Relaxed structures from a DFT study of these cases:
- the reaction O-H* + Hf(MeCp)2Me(OMe) → O-Hf(MeCp)2Me* + MeOH (Hf(MeCp)2Me(OMe) = methoxo(methyl)bis(methylcyclopentadienyl)hafnium) at a full inhibitor layer of bis(dimethylamino)dimethylsilane (bound by SiMe2(NMe2)2 + H* → SiC4H12N* + C2H7N; 2.1 per nm²), less one molecule per cell, on amorphous SiO2 with 4.1 OH per nm²
- the reaction O-H* + Hf(MeCp)2Me(OMe) → O-Hf(MeCp)2(OMe)* + CH4 (Hf(MeCp)2Me(OMe) = methoxo(methyl)bis(methylcyclopentadienyl)hafnium) at a full inhibitor layer of bis(dimethylamino)dimethylsilane (bound by SiMe2(NMe2)2 + H* → SiC4H12N* + C2H7N; 2.1 per nm²), less one molecule per cell, on amorphous SiO2 with 4.1 OH per nm²
- methoxo(methyl)bis(methylcyclopentadienyl)hafnium adsorbed on a full inhibitor layer of bis(dimethylamino)dimethylsilane (bound by SiMe2(NMe2)2 + H* → SiC4H12N* + C2H7N; 2.1 per nm²), less one molecule per cell, on amorphous SiO2 with 4.1 OH per nm²
- the reaction O-[C4H12NSi]* + Hf(MeCp)2Me(OMe) → O-Hf(MeCp)2(OMe)* + [C4H12NSi]Me (Hf(MeCp)2Me(OMe) = methoxo(methyl)bis(methylcyclopentadienyl)hafnium) at a full inhibitor layer of bis(dimethylamino)dimethylsilane (bound by SiMe2(NMe2)2 + H* → SiC4H12N* + C2H7N; 2.1 per nm²), less one molecule per cell, on amorphous SiO2 with 4.1 OH per nm²
- the reaction O-H* + Hf(MeCp)2Me(OMe) → O-Hf(MeCp)2Me* + MeOH (Hf(MeCp)2Me(OMe) = methoxo(methyl)bis(methylcyclopentadienyl)hafnium) at a full inhibitor layer of bis(dimethylamino)dimethylsilane (bound by SiMe2(NMe2)2 + H* → SiC4H12N* + C2H7N; 2.1 per nm²) on amorphous SiO2 with 4.1 OH per nm²
- the reaction O-[C4H12NSi]* + Hf(MeCp)2Me(OMe) → O-Hf(MeCp)2(OMe)* + [C4H12NSi]Me (Hf(MeCp)2Me(OMe) = methoxo(methyl)bis(methylcyclopentadienyl)hafnium) at a full inhibitor layer of bis(dimethylamino)dimethylsilane (bound by SiMe2(NMe2)2 + H* → SiC4H12N* + C2H7N; 2.1 per nm²) on amorphous SiO2 with 4.1 OH per nm²
- the reaction O-H* + Hf(MeCp)2Me(OMe) → O-Hf(MeCp)2(OMe)* + CH4 (Hf(MeCp)2Me(OMe) = methoxo(methyl)bis(methylcyclopentadienyl)hafnium) at a full inhibitor layer of bis(dimethylamino)dimethylsilane (bound by SiMe2(NMe2)2 + H* → SiC4H12N* + C2H7N; 2.1 per nm²) on amorphous SiO2 with 4.1 OH per nm²
- methoxo(methyl)bis(methylcyclopentadienyl)hafnium adsorbed on a full inhibitor layer of bis(dimethylamino)dimethylsilane (bound by SiMe2(NMe2)2 + H* → SiC4H12N* + C2H7N; 2.1 per nm²) on amorphous SiO2 with 4.1 OH per nm²

They can include metastable forms and reference structures, such as a clean host or a free molecule. Learned potentials proposed many of the starting structures, and made any amorphous part.

A slab (C26H65HfN3O61Si32), relaxed in r2SCAN+rVV10 with the first 34 atoms held:
188
Lattice="12.0481 0 0 -0.1842 12.0409 0 0 0 32.5" pbc="T T F"
H 6.495 8.504 6
H 1.397 2.37 6.221
H 5.891 4.253 6.189
H 11.44 11.547 6.236
O 0.269 11.591 6.618
O 0.771 2.226 6.933
O 8.161 3.645 7.092
H 10.633 4.226 7.212
Si 6.606 3.958 7.436
Si 6.571 8.685 7.449
Si 0.771 0.764 7.654
O 7.192 10.182 7.744
H 2.94 4.14 7.884
Si 9.444 3.98 8.027
O 5.941 2.668 8.148
O 7.549 7.546 8.092
O 5.076 8.57 8.086
O 2.237 0.405 8.21
O 6.488 5.182 8.481
O 9.145 0.083 8.704
O 11.695 0.874 8.784
O 9.067 5.368 8.81
O 3.884 10.753 8.875
O 9.703 2.679 8.951
Si 7.654 6.183 8.968
Si 7.948 10.878 9.001
Si 3.326 0.06 9.347
Si 10.2 1.178 9.301
Si 4.285 9.267 9.312
O 8.806 9.659 9.647
O 2.968 8.441 9.835
O 6.863 11.426 10.101
O 5.329 9.28 10.562
O 2.308 11.819 10.685
Si 3.017 4.295 9.332
O 3.042 5.892 9.453
O 4.481 1.158 9.664
Si 5.371 2.512 9.662
O 4.38 3.733 9.998
O 1.796 3.617 10.162
O 7.33 6.463 10.525
Si 2.858 7.017 10.566
O 6.59 2.651 10.739
O 10.361 1.085 10.907
Si 9.169 9.502 11.231
O 1.413 6.762 11.263
O 10.623 10.1 11.515
O 11.78 3.212 11.64
O 4.131 7.033 11.586
Si 1.349 3.312 11.694
Si 7.069 11.502 11.7
O 9.011 7.987 11.755
O 9.104 3.128 11.897
Si 4.966 8.401 11.916
O 7.972 0.859 11.979
Si 10.523 2.266 12.006
Si 7.614 2.42 11.974
Si 7.67 7.094 11.97
Si 2.014 0.307 12.132
O 8.107 10.346 12.117
O 2.053 1.938 12.217
O 0.299 11.91 12.328
O 6.402 7.968 12.513
O 1.77 4.577 12.653
Si 1.202 6.107 12.738
O 5.799 11.414 12.692
Si 11.421 10.682 12.796
O 3.986 9.263 12.864
O 7.955 5.967 13.072
O 0.338 9.442 13.195
O 11.748 6.066 13.349
O 2.728 11.615 13.261
O 7.003 2.775 13.425
O 10.785 1.757 13.51
H 9.282 3.828 13.525
O 1.937 7.213 13.696
Si 3.357 10.288 13.953
O 10.416 11.246 13.955
Si 1.136 8.532 14.267
H 7.936 10.444 14.323
Si 5.896 11.369 14.349
O 9.279 4.161 14.437
H 5.076 4.809 14.443
Si 8.595 5.625 14.522
Si 10.224 0.692 14.624
O 8.628 0.987 14.633
Si 7.3 1.903 14.801
O 7.101 10.403 14.799
O 6.103 0.822 14.935
Si 11.356 6.503 14.892
O 9.761 6.678 14.908
H 5.68 7.995 14.92
O 2.266 9.51 14.876
O 4.54 10.731 14.935
O -0.009 7.95 15.242
C 4.794 4.889 15.498
H 3.781 5.284 15.531
H 9.782 9.147 15.495
O 7.516 5.628 15.702
H 2.281 3.671 15.84
H 4.799 3.88 15.914
O 11.912 5.472 15.982
H 2.686 6.975 16.048
C 5.688 7.786 15.992
O 10.77 0.797 16.116
O 7.196 2.814 16.108
H 7.558 3.708 16.08
Si 6.022 5.998 16.33
H -0.054 10.414 16.346
H 4.722 8.093 16.399
H 6.452 8.433 16.428
H 8.391 9.664 16.44
C 9.33 9.121 16.484
H 9.985 3.403 16.583
H 9.102 8.08 16.714
H 1.008 2.939 16.794
C 1.807 3.684 16.824
H 3.947 0.131 16.907
C 2.209 6.811 17.013
Si 1.054 5.353 17.131
H 1.656 7.718 17.278
C 11.505 10.284 17.299
H 2.464 11.081 17.318
H 6.242 11.291 17.327
H 2.406 0.789 17.454
C 10.239 9.7 17.502
H 4.771 2.038 17.63
H 2.557 3.369 17.552
C 9.751 3.709 17.603
O 8.203 11.819 17.593
C 2.94 12.02 17.608
H 8.701 3.991 17.66
H 10.359 4.582 17.824
H 3.001 6.693 17.756
Hf 10.248 0.151 18.002
H 6.381 1.447 18.004
N 6.213 5.656 18.014
C 7.068 11.147 18.033
H 8.16 6.447 18.071
H 10.972 6.889 18.072
H 7.242 10.066 18.127
H 4.287 4.891 18.344
C 5.493 1.917 18.437
C -0.051 10.745 18.547
C 10.03 2.646 18.602
H 0.212 2.531 18.69
N 0.314 5.432 18.686
C 7.293 6.325 18.722
H 0.88 11.253 18.714
H 5.79 2.92 18.76
H 4.897 9.855 18.772
C 5.065 5.447 18.872
C 9.953 9.794 18.891
C 11.5 6.566 18.973
H 6.74 11.518 19.01
C 11.304 2.19 19.053
H 6.998 7.319 19.098
H 7.996 2.067 19.216
H 4.632 6.391 19.242
C 9.059 1.963 19.358
H 0.004 7.437 19.36
H 9.051 9.44 19.37
Si 3.603 11.925 19.355
N 4.915 1.181 19.547
C 11.041 10.411 19.533
H 1.717 4.171 19.62
H 7.609 5.723 19.582
C 4.295 10.195 19.618
H 10.743 6.291 19.718
H 3.464 9.491 19.73
H 5.35 4.859 19.753
C 1.046 4.997 19.86
C 11.102 1.269 20.1
C 9.708 1.093 20.266
H 1.653 5.807 20.298
H 4.907 10.123 20.521
H 1.971 1.078 20.55
H 0.354 4.645 20.634
H 11.118 10.609 20.59
C 2.5 0.134 20.699
H 11.878 0.772 20.656
H 6.689 0.856 20.69
C 5.682 1.295 20.768
H 1.588 11.364 20.763
H 9.227 0.435 20.976
H 5.814 2.349 21.049
H 5.174 0.794 21.594
H 2.992 0.194 21.674

A slab (C21H50HfN2O61Si31), relaxed in r2SCAN+rVV10 with the first 34 atoms held:
166
Lattice="12.0481 0 0 -0.1842 12.0409 0 0 0 32.5" pbc="T T F"
H 6.495 8.504 6
H 1.397 2.37 6.221
H 5.891 4.253 6.189
H 11.44 11.547 6.236
O 0.269 11.591 6.618
O 0.771 2.226 6.933
O 8.161 3.645 7.092
H 10.633 4.226 7.212
Si 6.606 3.958 7.436
Si 6.571 8.685 7.449
Si 0.771 0.764 7.654
O 7.192 10.182 7.744
H 2.94 4.14 7.884
Si 9.444 3.98 8.027
O 5.941 2.668 8.148
O 7.549 7.546 8.092
O 5.076 8.57 8.086
O 2.237 0.405 8.21
O 6.488 5.182 8.481
O 9.145 0.083 8.704
O 11.695 0.874 8.784
O 9.067 5.368 8.81
O 3.884 10.753 8.875
O 9.703 2.679 8.951
Si 7.654 6.183 8.968
Si 7.948 10.878 9.001
Si 3.326 0.06 9.347
Si 10.2 1.178 9.301
Si 4.285 9.267 9.312
O 8.806 9.659 9.647
O 2.968 8.441 9.835
O 6.863 11.426 10.101
O 5.329 9.28 10.562
O 2.308 11.819 10.685
Si 3.017 4.298 9.333
O 3.036 5.894 9.46
O 4.48 1.161 9.666
Si 5.37 2.516 9.664
O 4.38 3.738 9.995
O 1.8 3.614 10.162
O 7.317 6.467 10.52
Si 2.85 7.02 10.572
O 6.579 2.668 10.753
O 10.35 1.077 10.906
Si 9.185 9.493 11.223
O 1.401 6.772 11.26
O 10.66 10.051 11.48
O 11.764 3.214 11.601
O 4.125 7.039 11.591
Si 1.33 3.31 11.687
O 9.008 7.981 11.746
Si 7.087 11.5 11.704
O 9.102 3.142 11.891
Si 4.967 8.405 11.919
O 7.961 0.873 11.972
Si 10.512 2.275 11.986
Si 7.615 2.435 11.978
Si 7.665 7.096 11.961
Si 2.014 0.303 12.134
O 8.146 10.36 12.112
O 2.03 1.936 12.22
O 0.306 11.882 12.32
O 6.404 7.972 12.516
O 1.709 4.58 12.655
Si 1.156 6.117 12.731
O 5.844 11.381 12.729
Si 11.432 10.646 12.769
O 3.995 9.272 12.867
O 7.947 5.957 13.051
O 0.334 9.416 13.223
O 11.689 6.122 13.321
O 2.728 11.614 13.267
O 7.035 2.786 13.446
O 10.792 1.762 13.484
H 9.339 3.877 13.611
H 5.092 5.358 13.674
O 1.93 7.187 13.698
O 10.39 11.223 13.882
Si 3.366 10.289 13.962
Si 1.145 8.505 14.288
H 7.956 10.439 14.418
Si 5.921 11.357 14.388
O 9.304 4.247 14.505
Si 8.551 5.685 14.532
Si 10.241 0.665 14.566
O 8.645 0.957 14.61
H 4.994 3.89 14.635
C 4.816 4.965 14.657
Si 7.341 1.894 14.805
H 3.744 5.131 14.779
O 6.134 0.827 14.943
Si 11.271 6.53 14.871
O 9.676 6.806 14.902
O 2.282 9.49 14.878
O 7.115 10.387 14.884
O 4.542 10.744 14.949
H 6.006 8.156 15.124
O 0.021 7.9 15.271
H 2.086 3.531 15.664
O 7.415 5.648 15.662
H 4.39 7.865 15.778
H 9.968 9.618 15.786
O 11.708 5.404 15.913
C 5.454 7.676 15.934
O 10.821 0.741 16.038
Si 5.774 5.852 15.977
O 7.301 2.803 16.126
H 7.605 3.719 16.063
H 2.606 6.507 16.088
H 0.38 10.593 16.317
H 0.676 2.729 16.359
C 1.491 3.424 16.577
C 10.399 9.767 16.763
H 4.528 3.431 16.853
H 5.736 8.189 16.854
C 11.702 10.252 17.04
Si 0.805 5.083 17.059
C 2.133 6.388 17.064
H 2.141 2.977 17.33
H 7.787 9.123 17.268
H 1.717 7.354 17.363
H 6.384 10.984 17.374
N 5.443 5.199 17.521
O 8.198 11.909 17.646
H 6.499 0.685 17.7
H 10.55 3.069 17.752
C 4.849 3.905 17.778
H 10.22 5.888 17.841
H 2.927 6.127 17.768
C 6.841 11.798 17.946
Hf 10.107 12.001 17.863
C 9.764 9.463 17.984
H 8.502 7.757 18.124
C 8.414 8.848 18.116
H 5.553 3.226 18.273
H 7.828 2.751 18.363
H 3.971 4.011 18.433
C 11.867 10.283 18.432
H 0.705 1.714 18.497
C 10.607 2.34 18.546
H 6.306 6.832 18.526
N -0.03 5.085 18.555
C 5.879 5.852 18.738
C 10.74 5.719 18.785
C 11.772 1.62 18.934
H 7.912 9.15 19.037
C 10.653 9.826 19.024
H 0.702 10.616 18.953
H 6.691 11.588 19.013
H 6.642 5.26 19.263
H 10.841 6.69 19.294
C 9.537 1.933 19.366
C 8.159 2.497 19.37
H 10.102 5.078 19.41
H 5.037 5.994 19.431
H 1.633 4.288 19.556
H 7.442 1.799 19.802
C 0.68 4.778 19.775
C 11.409 0.755 19.985
H 8.134 3.408 19.977
H 10.456 9.73 20.082
C 10.025 0.915 20.225
H 0.099 4.09 20.404
H 0.897 5.68 20.368
H 0.015 0.073 20.504
H 9.439 0.387 20.964

A slab (C22H54HfN2O61Si31), relaxed in r2SCAN+rVV10 with the first 34 atoms held:
171
Lattice="12.0481 0 0 -0.1842 12.0409 0 0 0 30" pbc="T T F"
H 6.495 8.504 6
H 1.397 2.37 6.221
H 5.891 4.253 6.189
H 11.44 11.547 6.236
O 0.269 11.591 6.618
O 0.771 2.226 6.933
O 8.161 3.645 7.092
H 10.633 4.226 7.212
Si 6.606 3.958 7.436
Si 6.571 8.685 7.449
Si 0.771 0.764 7.654
O 7.192 10.182 7.744
H 2.94 4.14 7.884
Si 9.444 3.98 8.027
O 5.941 2.668 8.148
O 7.549 7.546 8.092
O 5.076 8.57 8.086
O 2.237 0.405 8.21
O 6.488 5.182 8.481
O 9.145 0.083 8.704
O 11.695 0.874 8.784
O 9.067 5.368 8.81
O 3.884 10.753 8.875
O 9.703 2.679 8.951
Si 7.654 6.183 8.968
Si 7.948 10.878 9.001
Si 3.326 0.06 9.346
Si 10.2 1.178 9.301
Si 4.285 9.267 9.312
O 8.806 9.659 9.647
O 2.968 8.441 9.835
O 6.863 11.426 10.101
O 5.329 9.28 10.562
O 2.308 11.819 10.685
Si 3.024 4.295 9.331
O 3.025 5.891 9.466
O 4.473 1.162 9.66
Si 5.367 2.51 9.663
O 4.392 3.744 9.993
O 1.815 3.589 10.147
O 7.32 6.451 10.525
Si 2.851 7.022 10.575
O 6.561 2.612 10.771
O 10.342 1.081 10.899
Si 9.183 9.484 11.225
O 1.403 6.785 11.271
O 11.739 3.262 11.533
O 10.644 10.048 11.538
O 4.13 7.034 11.587
Si 1.309 3.309 11.664
O 9.011 7.969 11.735
Si 7.083 11.494 11.706
O 9.06 3.16 11.839
Si 10.485 2.326 11.922
Si 4.969 8.4 11.918
O 7.976 0.85 12.04
Si 7.599 2.413 11.997
Si 7.667 7.088 11.966
Si 1.999 0.282 12.14
O 8.126 10.337 12.111
O 1.962 1.918 12.216
O 0.314 11.812 12.367
O 6.409 7.973 12.51
O 1.705 4.575 12.631
Si 1.168 6.119 12.737
O 5.829 11.375 12.716
O 3.994 9.267 12.863
Si 11.393 10.627 12.852
O 7.966 5.978 13.078
O 11.71 6.114 13.344
O 2.741 11.613 13.265
O 10.764 1.824 13.41
O 0.203 9.36 13.382
O 7.044 2.772 13.469
H 9.295 3.869 13.578
O 1.932 7.184 13.713
O 10.348 11.281 13.924
Si 3.364 10.279 13.96
H 7.898 10.262 14.237
Si 1.132 8.467 14.368
Si 5.939 11.326 14.373
Si 10.305 0.756 14.549
O 9.274 4.211 14.483
Si 8.577 5.675 14.548
O 8.748 1.109 14.838
O 7.139 10.343 14.825
Si 7.346 1.935 14.865
Si 11.318 6.443 14.917
O 9.732 6.757 14.944
O 2.28 9.483 14.873
O 4.549 10.739 14.941
O 6.219 0.776 14.958
H 4.711 6.395 14.967
H 5.462 7.995 14.995
H 1.499 2.774 15.207
O 0.104 7.769 15.414
H 2.551 4.169 15.472
C 5.085 7.185 15.624
O 7.453 5.64 15.69
O 11.694 5.202 15.848
O 11.217 0.875 15.854
C 1.904 3.443 15.972
H 7.252 3.836 16.044
O 7.137 2.876 16.148
H 4.257 7.586 16.211
H 11.3 1.745 16.354
H 7.997 8.512 16.486
H 2.537 2.849 16.638
Si 6.483 6.6 16.689
H 2.379 10.934 16.804
H 9.686 3.988 16.933
Si 0.528 4.286 16.881
H 1.565 0.332 16.953
H 4.752 0.789 16.993
H 7.859 11.208 17.082
H 4 5.302 17.159
C 7.566 7.961 17.324
H 4.039 9.655 17.283
H 4.905 3.8 17.44
N 11.485 3.043 17.477
C 1.927 11.615 17.521
H 7.447 0.725 17.694
C 10.101 3.426 17.767
C 4.706 4.809 17.827
H 9.489 2.527 17.899
H 1.722 6.209 17.88
H 8.395 7.587 17.93
H 6.993 8.678 17.919
C 4.349 0.802 17.996
N 5.915 5.603 17.959
C 7.589 11.76 17.988
H 1.192 11.05 18.098
C 1.107 5.389 18.26
C 3.949 9.381 18.338
C 3.133 0.201 18.407
H 1.06 2.068 18.43
H 4.471 8.429 18.482
H 2.888 9.199 18.54
C -0.001 2.269 18.591
H 8.49 11.858 18.607
H 11.536 1.305 18.67
H 7.175 4.04 18.659
H 10.022 4.027 18.684
O 6.587 11.084 18.682
H 4.221 4.698 18.804
H 0.252 5.834 18.777
C 6.832 5.048 18.937
H 1.701 4.844 18.996
H 7.712 5.684 19.046
C 4.955 1.409 19.123
H 5.897 1.937 19.123
H 11.94 2.797 19.548
Hf 4.887 10.996 19.593
C 3.015 0.412 19.804
H 6.347 4.976 19.918
C 4.131 1.17 20.243
H 8.215 9.63 20.229
H 2.192 0.07 20.418
H 5.905 8.096 20.432
C 5.601 8.98 20.975
H 3.4 8.683 21.196
C 7.928 10.093 21.174
H 8.281 11.125 21.162
H 4.321 1.498 21.254
C 4.273 9.293 21.374
C 6.451 10.029 21.374
H 8.45 9.572 21.981
C 4.298 10.546 22.009
C 5.638 11.023 21.975
H 3.449 11.07 22.42
H 5.994 11.956 22.387

A slab (C22H54HfN2O61Si31), relaxed in r2SCAN+rVV10 with the first 34 atoms held:
171
Lattice="12.0481 0 0 -0.1842 12.0409 0 0 0 30" pbc="T T F"
H 6.495 8.504 6
H 1.397 2.37 6.221
H 5.891 4.253 6.189
H 11.44 11.547 6.236
O 0.269 11.591 6.618
O 0.771 2.226 6.933
O 8.161 3.645 7.092
H 10.633 4.226 7.212
Si 6.606 3.958 7.436
Si 6.571 8.685 7.449
Si 0.771 0.764 7.654
O 7.192 10.182 7.744
H 2.94 4.14 7.884
Si 9.444 3.98 8.027
O 5.941 2.668 8.148
O 7.549 7.546 8.092
O 5.076 8.57 8.086
O 2.237 0.405 8.21
O 6.488 5.182 8.481
O 9.145 0.083 8.704
O 11.695 0.874 8.784
O 9.067 5.368 8.81
O 3.884 10.753 8.875
O 9.703 2.679 8.951
Si 7.654 6.183 8.968
Si 7.948 10.878 9.001
Si 3.326 0.06 9.346
Si 10.2 1.178 9.301
Si 4.285 9.267 9.312
O 8.806 9.659 9.647
O 2.968 8.441 9.835
O 6.863 11.426 10.101
O 5.329 9.28 10.562
O 2.308 11.819 10.685
Si 3.02 4.296 9.33
O 3.016 5.891 9.468
O 4.473 1.163 9.661
Si 5.366 2.513 9.663
O 4.39 3.746 9.991
O 1.812 3.586 10.146
O 7.324 6.452 10.527
Si 2.849 7.023 10.577
O 6.558 2.62 10.771
O 10.342 1.079 10.899
Si 9.188 9.486 11.224
O 1.402 6.791 11.279
O 11.74 3.26 11.537
O 10.654 10.044 11.527
O 4.131 7.033 11.585
Si 1.31 3.309 11.664
O 9.013 7.972 11.735
Si 7.086 11.492 11.706
O 9.061 3.162 11.832
Si 10.484 2.326 11.92
Si 4.97 8.4 11.917
O 7.967 0.855 12.038
Si 7.599 2.419 11.994
Si 7.669 7.09 11.967
Si 2.004 0.283 12.141
O 8.139 10.346 12.109
O 1.964 1.919 12.217
O 0.321 11.81 12.373
O 6.409 7.973 12.51
O 1.707 4.577 12.629
Si 1.171 6.12 12.745
O 5.835 11.358 12.718
Si 11.399 10.62 12.845
O 3.991 9.263 12.862
O 7.97 5.984 13.084
O 2.753 11.617 13.265
O 10.756 1.818 13.408
O 11.716 6.113 13.361
O 0.208 9.354 13.375
O 7.056 2.786 13.47
H 9.305 3.877 13.574
O 1.938 7.186 13.719
O 10.347 11.268 13.915
Si 3.37 10.28 13.959
H 7.952 10.338 14.324
Si 1.137 8.469 14.369
Si 5.943 11.326 14.375
Si 10.298 0.743 14.537
O 9.299 4.221 14.477
Si 8.587 5.679 14.551
O 8.736 1.079 14.82
O 6.2 0.789 14.931
Si 7.347 1.928 14.855
H 4.674 6.134 14.894
Si 11.321 6.451 14.932
H 5.293 7.786 14.945
O 2.278 9.494 14.873
O 7.146 10.359 14.851
O 4.558 10.724 14.945
O 9.735 6.766 14.955
H 1.377 2.741 15.102
H 2.49 4.09 15.353
O 0.108 7.78 15.419
C 4.967 6.946 15.564
O 7.465 5.624 15.693
O 11.204 0.864 15.845
C 1.837 3.377 15.863
O 11.692 5.22 15.878
H 7.297 3.814 16.056
H 4.094 7.276 16.128
O 7.169 2.855 16.151
H 11.274 1.743 16.338
H 2.468 2.741 16.491
H 7.686 8.537 16.534
Si 6.379 6.473 16.666
Si 0.528 4.24 16.848
H 3.286 12.01 16.928
H 9.694 4.064 17.021
H 3.994 4.981 17.069
H 1.292 9.955 17.102
H 3.414 9.15 17.3
H 0.137 11.265 17.312
N 11.466 3.015 17.447
H 4.969 3.545 17.431
C 7.304 7.923 17.352
H 7.195 11.083 17.39
H 6.309 0.447 17.573
C 10.11 3.434 17.805
C 4.704 4.554 17.775
C 0.838 10.612 17.84
H 9.464 2.556 17.903
N 5.868 5.409 17.904
H 1.837 6.075 17.875
C 3.146 0.07 17.955
H 8.157 7.624 17.966
H 6.646 8.558 17.954
C 6.637 11.684 18.116
C 1.195 5.27 18.242
H 1.019 1.885 18.252
C 3.398 8.829 18.346
C -0.001 2.178 18.506
H 4.096 7.991 18.455
H 0.27 9.997 18.54
C 1.864 11.43 18.547
H 11.46 1.261 18.615
H 2.395 8.445 18.559
H 7.139 3.91 18.701
H 4.196 4.46 18.742
H 7.545 0.102 18.802
H 4.637 1.493 18.8
H 10.085 3.982 18.758
H 0.376 5.733 18.801
O 5.737 10.88 18.815
C 3.761 0.876 18.941
H 1.783 4.668 18.938
C 6.79 4.931 18.917
H 7.665 5.58 18.983
H 0.014 2.693 19.476
Hf 4.03 10.55 19.652
H 6.308 4.918 19.903
C 1.841 11.792 19.914
C 3.078 0.672 20.16
H 5.591 7.927 20.513
H 7.53 9.909 20.553
H 1.112 11.451 20.634
H 3.308 1.139 21.105
H 2.971 7.926 21.091
C 5.062 8.701 21.051
C 3.672 8.704 21.348
C 5.631 9.895 21.539
C 7.069 10.282 21.468
H 7.19 11.366 21.487
C 3.375 9.909 22.008
C 4.577 10.665 22.093
H 7.619 9.871 22.319
H 2.407 10.218 22.368
H 4.69 11.633 22.558

A slab (C22H54HfN2O61Si31), relaxed in r2SCAN+rVV10 with the first 34 atoms held:
171
Lattice="12.0481 0 0 -0.1842 12.0409 0 0 0 30" pbc="T T F"
H 6.495 8.504 6
H 1.397 2.37 6.221
H 5.891 4.253 6.189
H 11.44 11.547 6.236
O 0.269 11.591 6.618
O 0.771 2.226 6.933
O 8.161 3.645 7.092
H 10.633 4.226 7.212
Si 6.606 3.958 7.436
Si 6.571 8.685 7.449
Si 0.771 0.764 7.654
O 7.192 10.182 7.744
H 2.94 4.14 7.884
Si 9.444 3.98 8.027
O 5.941 2.668 8.148
O 7.549 7.546 8.092
O 5.076 8.57 8.086
O 2.237 0.405 8.21
O 6.488 5.182 8.481
O 9.145 0.083 8.704
O 11.695 0.874 8.784
O 9.067 5.368 8.81
O 3.884 10.753 8.875
O 9.703 2.679 8.951
Si 7.654 6.183 8.968
Si 7.948 10.878 9.001
Si 3.326 0.06 9.346
Si 10.2 1.178 9.301
Si 4.285 9.267 9.312
O 8.806 9.659 9.647
O 2.968 8.441 9.835
O 6.863 11.426 10.101
O 5.329 9.28 10.562
O 2.308 11.819 10.685
Si 3.019 4.294 9.331
O 3.008 5.889 9.466
O 4.473 1.163 9.66
Si 5.367 2.512 9.665
O 4.391 3.747 9.992
O 1.811 3.582 10.146
O 7.32 6.454 10.525
Si 2.849 7.022 10.575
O 6.557 2.615 10.778
O 10.341 1.078 10.9
Si 9.186 9.482 11.224
O 1.404 6.801 11.28
O 11.737 3.257 11.538
O 10.649 10.048 11.527
O 4.136 7.025 11.577
Si 1.307 3.31 11.665
O 9.013 7.967 11.738
Si 7.081 11.488 11.708
O 9.058 3.155 11.842
Si 10.484 2.321 11.926
Si 4.967 8.395 11.913
O 7.97 0.847 12.039
Si 7.597 2.41 12.003
Si 7.666 7.087 11.967
Si 2.005 0.285 12.142
O 8.132 10.337 12.109
O 1.966 1.922 12.219
O 0.319 11.817 12.369
O 6.407 7.974 12.511
O 1.699 4.582 12.626
Si 1.168 6.126 12.742
O 5.833 11.36 12.723
O 3.973 9.253 12.848
Si 11.4 10.625 12.841
O 7.955 5.972 13.078
O 11.708 6.128 13.343
O 2.753 11.615 13.265
O 10.762 1.814 13.412
O 0.219 9.358 13.356
O 7.047 2.765 13.48
H 9.309 3.862 13.568
O 1.933 7.186 13.725
O 10.35 11.266 13.918
Si 3.368 10.272 13.95
H 7.92 10.273 14.23
Si 1.132 8.476 14.363
Si 5.948 11.308 14.385
Si 10.306 0.74 14.546
O 9.305 4.214 14.469
Si 8.586 5.665 14.541
O 8.748 1.088 14.838
O 7.163 10.338 14.823
Si 7.345 1.914 14.872
Si 11.307 6.469 14.912
O 9.719 6.773 14.93
H 5.34 7.773 14.905
O 2.273 9.498 14.876
O 4.563 10.695 14.933
O 6.213 0.761 14.963
H 4.698 6.129 14.955
H 1.53 2.889 15.1
H 2.565 4.286 15.419
O 0.088 7.801 15.407
C 5.013 6.973 15.575
O 7.474 5.599 15.694
O 11.222 0.853 15.85
C 1.931 3.53 15.89
O 11.679 5.242 15.858
H 7.278 3.811 16.058
H 4.154 7.348 16.134
O 7.146 2.852 16.16
H 11.325 1.736 16.32
H 7.908 8.491 16.39
H 2.57 2.913 16.527
H 2.902 11.678 16.489
Si 6.449 6.528 16.658
Si 0.555 4.316 16.845
H 9.731 4.041 17.029
H 7.834 11.101 17.102
C 7.446 7.979 17.235
H 3.414 9.218 17.215
H 3.995 5.252 17.328
N 11.54 3.046 17.431
C 3.082 0.001 17.503
H 4.734 1.481 17.485
H 6.802 8.708 17.736
H 1.154 9.831 17.661
H 7.601 0.638 17.804
C 10.177 3.425 17.808
H 4.842 3.763 17.785
H 9.56 2.526 17.914
H 1.744 6.237 17.856
H 8.243 7.685 17.923
H 0.037 11.159 17.932
C 3.936 0.991 18.025
C 4.713 4.827 18.028
N 5.967 5.548 17.976
C 7.357 11.592 17.956
O 6.026 11.186 18.06
H 1.126 1.938 18.186
C 1.143 5.404 18.235
H 4.466 8.242 18.251
C 3.698 9.02 18.253
C 0.899 10.633 18.355
C 0.114 2.223 18.476
C 2.037 11.58 18.535
H 11.586 1.303 18.611
H 7.175 3.961 18.692
H 10.147 3.971 18.762
H 0.292 5.834 18.771
H 2.822 8.606 18.764
C 6.946 5.016 18.905
H 7.878 5.581 18.851
H 7.927 11.339 18.862
H 1.754 4.855 18.954
H 4.277 4.892 19.035
Hf 4.471 10.911 19.176
H 0.594 10.183 19.301
C 3.648 1.126 19.404
H 0.159 2.743 19.443
C 2.578 0.235 19.71
H 6.575 5.078 19.937
H 5.366 7.214 20.016
H 4.131 1.805 20.091
H 7.055 9.372 20.232
H 3.714 7.401 20.605
H 2.111 0.112 20.677
C 6.177 9.798 20.699
C 4.758 7.634 20.82
C 4.977 9.102 20.965
H 6.766 11.926 21.028
C 6.025 11.144 21.113
C 4.067 10.038 21.521
C 4.721 11.288 21.635
H 5.029 7.126 21.75
H 3.054 9.818 21.829
H 4.478 0.153 22.035
